Relaxed structures from a DFT study of Ge on Si's site next to O on N's site in Si3N4 (P63/m); on the N site with 3 Si at 1.73 Å

They can include metastable forms, forms that only their symmetry keeps from distorting, and reference structures, such as a clean host or a free molecule. Many lattices were held, and may come from another functional. Learned potentials proposed many of the starting structures, and made any amorphous part.

A supercell with the defect (1 Ge, 95 N, 1 O and 71 Si atoms, charge -1), relaxed in r2SCAN:
168
Lattice="0 -13.173 0 11.4082 -6.5865 0 -3.8027 6.5865 11.6245" pbc="T T T"
N 8.616 -15.345 0.723
Si 5.389 -14.68 0.73
Si 10.012 -14.31 0.728
N 5.194 -12.959 0.741
N 1.385 -11.161 0.736
N 8.966 -11.217 0.733
Si 7.376 -10.522 0.731
Si -0.203 -10.415 0.718
N 4.814 -8.751 0.724
N 7.566 -8.812 0.737
Si 1.607 -8.078 0.729
Si 6.224 -7.733 0.721
N 1.441 -6.36 0.722
N 5.17 -4.624 0.73
Si 3.595 -3.906 0.728
N 1.003 -2.174 0.725
N 3.797 -2.19 0.731
Si 2.41 -1.149 0.722
N 0.013 -8.712 0.758
Si 9.163 -8.175 0.758
N 9.138 -6.483 0.762
Si 9.028 -5.462 2.103
N 7.622 -4.414 2.137
N 10.397 -17.551 2.164
Si 7.82 -15.869 2.171
N 6.232 -15.15 2.178
N 2.383 -13.373 2.178
N 9.98 -13.374 2.187
Si 5.175 -12.017 2.196
Si 2.207 -11.643 2.179
Si 9.811 -11.65 2.186
N 3.801 -10.971 2.192
N 6.582 -11.01 2.193
Si 4.016 -9.255 2.181
N 10.008 -8.665 2.207
N 2.436 -8.543 2.183
N 6.194 -6.796 2.18
Si 1.392 -5.432 2.18
Si 6.027 -5.071 2.172
N 0.006 -4.41 2.18
N 2.786 -4.403 2.182
Si 0.206 -2.694 2.183
N 8.623 -15.358 3.628
Si 5.398 -14.693 3.632
Si 10.022 -14.331 3.633
N 5.208 -12.969 3.646
N 1.376 -11.198 3.637
N 8.973 -11.211 3.641
Si -0.214 -10.498 3.623
Si 7.393 -10.499 3.642
N 0.001 -8.778 3.641
N 4.823 -8.764 3.637
N 7.605 -8.783 3.639
Si 1.593 -8.107 3.634
Si 9.202 -8.108 3.631
Si 6.227 -7.744 3.632
N 1.416 -6.382 3.632
N 9.04 -6.38 3.615
N 5.185 -4.616 3.626
Si 3.599 -3.91 3.63
N 1.018 -2.178 3.631
N 3.803 -2.193 3.63
Si 2.418 -1.153 3.629
Si 5.19 -12.026 5.111
Si 2.213 -11.653 5.087
N 3.806 -10.983 5.098
N 6.585 -10.995 5.095
Si 4.017 -9.267 5.09
N 2.432 -8.559 5.087
N -1.415 -6.795 5.088
N 6.193 -6.795 5.085
Si 1.382 -5.433 5.083
Si 8.995 -5.437 5.064
Si -1.596 -5.069 5.089
Si 6.016 -5.07 5.081
N -0.001 -4.394 5.084
N 2.786 -4.413 5.08
N 7.608 -4.397 5.076
Si 0.209 -2.676 5.085
Si 7.815 -2.68 5.082
N -1.374 -1.973 5.09
N 6.232 -1.974 5.08
N 2.389 -0.206 5.084
N -1.014 2.178 5.082
N 8.623 -15.353 6.538
N 1.383 -11.2 6.543
N 8.978 -11.2 6.54
Si -0.204 -10.496 6.534
N 0.001 -8.779 6.54
N 4.82 -8.77 6.544
N 7.606 -8.777 6.535
Si 1.596 -8.11 6.541
Si 9.197 -8.103 6.537
Si -1.384 -7.742 6.543
Si 6.22 -7.743 6.54
N 1.406 -6.385 6.534
N 9.022 -6.379 6.529
N 5.173 -4.624 6.529
Si 3.593 -3.913 6.534
N 1.022 -2.178 6.537
N 3.802 -2.196 6.529
Si 5.4 -1.523 6.54
Si 2.424 -1.157 6.538
N 5.236 -12.969 6.559
Si 7.389 -10.496 6.552
N 3.82 -11.001 8.035
N 6.593 -10.964 8.011
Si 4.019 -9.283 8.002
N 2.43 -8.564 7.994
N -1.419 -6.787 7.994
N 6.177 -6.787 7.985
Si 1.371 -5.431 7.984
Si -1.598 -5.058 7.995
Si 6.009 -5.063 7.986
N -0.002 -4.385 7.983
N 2.78 -4.425 7.981
N 7.611 -4.409 7.989
Si 0.212 -2.668 7.992
Si 7.812 -2.694 7.987
N 6.205 -2.079 7.964
N -1.367 -1.955 7.989
N 2.391 -0.209 7.99
Si -2.41 1.156 7.982
Si 2.224 1.516 7.997
N -1.016 2.184 7.984
Si 5.225 -12.049 8.072
N -0.005 -8.776 9.439
N 7.618 -8.712 9.417
Si 1.588 -8.095 9.444
Si 6.208 -7.723 9.445
N 1.391 -6.374 9.436
N -2.418 -4.575 9.439
N 5.163 -4.63 9.439
Si 3.574 -3.936 9.443
N 1.011 -2.165 9.448
N 3.763 -2.226 9.433
Si 5.361 -1.589 9.414
Si -2.197 -1.49 9.441
Si 2.421 -1.147 9.449
N 5.335 0.103 9.412
N -2.362 0.228 9.442
N 1.367 1.963 9.439
Si -0.208 2.681 9.439
N -2.8 4.412 9.446
Si 7.403 -10.415 9.457
N 4.813 -8.758 9.45
Si -1.392 -7.736 9.45
Ge 6.656 -12.763 10.899
O 3.637 -10.843 10.898
N 6.606 -10.815 10.9
Si 4.001 -9.25 10.899
N 2.428 -8.495 10.899
N -1.37 -6.781 10.898
N 6.179 -6.779 10.899
Si 1.359 -5.437 10.901
Si -1.607 -5.054 10.9
Si 6.007 -5.053 10.898
N -0.008 -4.383 10.899
N 2.773 -4.437 10.899
N 7.608 -4.4 10.897
Si 0.205 -2.669 10.898
Si 7.791 -2.68 10.898
N 6.143 -2.127 10.898
N -1.374 -1.953 10.897
N 2.401 -0.185 10.897
Si -2.409 1.17 10.894
Si 2.208 1.534 10.897
N -1.015 2.194 10.896
